Relaxed structures from a DFT study of an adlayer of atomic N on Ni/Si-terminated NiSi(111)

They can include metastable forms and reference structures, such as a clean host or a free molecule. Learned potentials proposed many of the starting structures, and made any amorphous part.

A slab (N20Ni42Si48), relaxed in rev-vdW-DF2 with the first 51 atoms held:
110
Lattice="12.2077 0 0 -3.6401 9.4845 0 0 0 22.5" pbc="T T F"
Si 10.925 0.632 6
Si 5.643 3.794 6
Si 0.36 6.955 6
Ni 10.224 2.833 6.214
Ni 4.942 5.995 6.214
Ni -0.341 9.156 6.214
Si 5.426 0.475 6.349
Si 0.144 3.637 6.349
Si 7.069 6.798 6.349
Si 1.746 1.488 6.425
Si 8.671 4.65 6.425
Si 3.389 7.811 6.425
Ni 3.874 2.291 6.56
Ni -1.409 5.453 6.56
Ni 5.516 8.614 6.56
Si 8.455 1.331 6.774
Si 3.172 4.492 6.774
Si -2.11 7.654 6.774
Ni 6.365 2.25 7.511
Ni 1.083 5.412 7.511
Ni 8.008 8.573 7.511
Ni -0.119 1.743 7.78
Ni 6.806 4.905 7.78
Ni 1.523 8.066 7.78
Si 9.998 2.662 8.517
Si 4.716 5.824 8.517
Si -0.567 8.985 8.517
Ni 2.372 1.702 8.731
Ni 9.297 4.863 8.731
Ni 4.015 8.025 8.731
Si 6.102 0.357 8.942
Si 4.499 2.505 8.866
Si 0.82 3.518 8.942
Si -0.783 5.667 8.866
Si 7.745 6.68 8.942
Si 6.142 8.828 8.866
Ni 8.229 1.16 9.077
Ni 2.947 4.321 9.077
Ni -2.336 7.483 9.077
Si 0.603 0.2 9.291
Si 7.528 3.361 9.291
Si 2.246 6.522 9.291
Ni 10.721 1.119 10.028
Ni 5.438 4.28 10.028
Ni 0.156 7.441 10.028
Ni 4.236 0.612 10.297
Ni -1.046 3.773 10.297
Ni 5.879 6.934 10.297
Si 2.147 1.531 11.033
Si 9.072 4.692 11.033
Si 3.789 7.854 11.033
Si 6.817 8.738 11.335
Ni 6.681 0.551 11.422
Si 5.213 2.356 11.391
Si -0.119 5.545 11.409
Ni 8.272 6.961 11.407
Si -1.699 7.743 11.436
Ni 7.352 3.107 11.527
Ni 2.081 6.154 11.484
Ni -3.22 9.413 11.5
Si 8.943 1.436 11.631
Ni 1.371 3.665 11.602
Si 3.593 4.378 11.579
Si 6.665 5.389 11.811
Si -0.479 2.306 11.948
Si 1.404 8.313 11.918
Ni 4.556 6.329 12.382
Ni -0.509 9.351 12.427
Ni -2.064 5.858 12.572
Ni 9.815 3.295 12.714
Ni 5.082 8.875 12.691
Ni 3.432 2.283 12.805
N -0.323 0.945 13.001
N 6.492 4.19 13.056
N 1.585 7.146 13.487
Si 6.223 0.908 13.716
Ni 4.639 4.342 13.665
Ni 0.205 5.762 13.671
N 4.463 0.801 13.938
Si 7.979 7.683 13.875
N -1.594 4.877 14.04
Si 1.639 3.566 14.124
Si 3.283 7.182 14.095
N 3.539 8.989 14.146
Ni 10.296 1.127 14.202
N 6.309 8.23 14.169
Ni 0.358 8.212 14.403
Si 0.601 0.891 14.467
N 2.079 1.821 14.462
Ni -0.604 3.45 14.563
N 7.915 6.131 14.589
N 6.94 2.131 14.695
Si 6.949 3.897 14.722
N -3.025 8.655 14.733
N 2.994 4.482 14.756
Ni 5.957 6.403 14.917
Si 4.948 8.748 15.224
N -0.525 1.869 15.342
Si 8.545 2.134 15.319
Si 9.35 5.365 15.267
Si 3.46 1.153 15.411
N 5.579 4.62 15.497
N 4.324 7.133 15.548
N 8.509 3.84 15.584
Si -1.761 7.908 15.668
N 9.157 0.706 15.925
Si 4.118 3.785 15.872
N -0.538 9.032 15.898
N -2.022 6.41 16.282
N 4.067 2.28 16.485

A slab (N21Ni42Si48), relaxed in rev-vdW-DF2 with the first 51 atoms held:
111
Lattice="12.2077 0 0 -3.6401 9.4845 0 0 0 22.5" pbc="T T F"
Si 10.925 0.632 6
Si 5.643 3.794 6
Si 0.36 6.955 6
Ni 10.224 2.833 6.214
Ni 4.942 5.995 6.214
Ni -0.341 9.156 6.214
Si 5.426 0.475 6.349
Si 0.144 3.637 6.349
Si 7.069 6.798 6.349
Si 1.746 1.488 6.425
Si 8.671 4.65 6.425
Si 3.389 7.811 6.425
Ni 3.874 2.291 6.56
Ni -1.409 5.453 6.56
Ni 5.516 8.614 6.56
Si 8.455 1.331 6.774
Si 3.172 4.492 6.774
Si -2.11 7.654 6.774
Ni 6.365 2.25 7.511
Ni 1.083 5.412 7.511
Ni 8.008 8.573 7.511
Ni -0.119 1.743 7.78
Ni 6.806 4.905 7.78
Ni 1.523 8.066 7.78
Si 9.998 2.662 8.517
Si 4.716 5.824 8.517
Si -0.567 8.985 8.517
Ni 2.372 1.702 8.731
Ni 9.297 4.863 8.731
Ni 4.015 8.025 8.731
Si 6.102 0.357 8.942
Si 4.499 2.505 8.866
Si 0.82 3.518 8.942
Si -0.783 5.667 8.866
Si 7.745 6.68 8.942
Si 6.142 8.828 8.866
Ni 8.229 1.16 9.077
Ni 2.947 4.321 9.077
Ni -2.336 7.483 9.077
Si 0.603 0.2 9.291
Si 7.528 3.361 9.291
Si 2.246 6.522 9.291
Ni 10.721 1.119 10.028
Ni 5.438 4.28 10.028
Ni 0.156 7.441 10.028
Ni 4.236 0.612 10.297
Ni -1.046 3.773 10.297
Ni 5.879 6.934 10.297
Si 2.147 1.531 11.033
Si 9.072 4.692 11.033
Si 3.789 7.854 11.033
Si 5.231 2.37 11.328
Si -0.051 5.532 11.328
Si 6.874 8.693 11.328
Ni 6.707 0.568 11.403
Si 8.878 1.229 11.443
Ni 1.424 3.73 11.405
Si 3.595 4.391 11.444
Ni 8.349 6.891 11.405
Si -1.687 7.552 11.444
Ni 7.365 3.035 11.555
Ni 2.083 6.198 11.554
Ni -3.199 9.359 11.555
Si -0.319 2.446 12.09
Si 6.606 5.606 12.088
Si 1.324 8.767 12.088
Ni 9.756 3.023 12.335
Ni 4.474 6.185 12.335
Ni -0.808 9.346 12.335
Ni 3.506 2.447 12.74
Ni -1.776 5.608 12.74
Ni 5.149 8.77 12.74
N 0.032 1.037 13.043
N 6.956 4.199 13.044
N 1.674 7.36 13.044
Si 6.64 1.333 13.883
Si 1.356 4.494 13.884
Si 8.282 7.655 13.884
Ni 4.22 0.15 14.185
N 4.859 1.944 14.187
Ni -1.065 3.311 14.186
N -0.425 5.104 14.187
Ni 5.861 6.471 14.187
N 6.501 8.264 14.187
Ni 10.644 0.83 14.295
N 1.988 2.849 14.285
Ni 5.362 3.992 14.296
N 8.914 6.011 14.285
Ni 0.078 7.153 14.294
N 3.631 9.172 14.285
Si 0.954 1.224 14.6
Si 7.88 4.385 14.601
Si 2.596 7.547 14.601
N 7.633 2.483 14.764
N 2.349 5.645 14.765
N -2.933 8.807 14.764
N -0.493 1.967 15.322
Si 3.403 2.398 15.262
N 6.433 5.128 15.323
Si -1.879 5.559 15.263
N 1.148 8.29 15.322
Si 5.045 8.72 15.262
Si 9.168 2.245 15.471
Si 3.884 5.407 15.471
Si -1.397 8.568 15.471
N 2.489 0.854 15.643
N 9.415 4.015 15.644
N 4.131 7.177 15.644
N 9.432 0.632 15.944
N 4.149 3.794 15.945
N -1.134 6.955 15.945
